Relaxed crystal structures

LuPS4 (P21/c), relaxed in r2SCAN+rVV10:
{"group": "P2_1/c", "cell": {"a": 8.129, "b": 6.431, "c": 12.464, "beta": 122.48}, "sites": [["Lu", "4e", 0.0608, 0.1761, 0.1662], ["P", "4e", 0.2008, 0.2272, 0.4661], ["S", "4e", 0.0871, 0.7332, 0.5894], ["S", "4e", 0.2346, 0.5438, 0.8916], ["S", "4e", 0.2546, 0.0523, 0.8695], ["S", "4e", 0.3737, 0.2458, 0.6556]]}

BaLu2S4 (Cmcm), relaxed in r2SCAN+rVV10:
{"group": "Cmcm", "cell": {"a": 3.953, "b": 12.868, "c": 13.396}, "sites": [["Ba", "4c", 0, 0.3898, 0.25], ["Lu", "8f", 0, 0.135, 0.0665], ["S", "4c", 0, 0.0704, 0.25], ["S", "4b", 0, 0.5, 0], ["S", "8f", 0, 0.2334, 0.6087]]}

LaLuS3 (Cmcm), relaxed in r2SCAN+rVV10:
{"group": "Cmcm", "cell": {"a": 3.907, "b": 12.555, "c": 9.517}, "sites": [["Lu", "4a", 0, 0, 0], ["La", "4c", 0, 0.7461, 0.25], ["S", "4c", 0, 0.0821, 0.25], ["S", "8f", 0, 0.3598, 0.061]]}
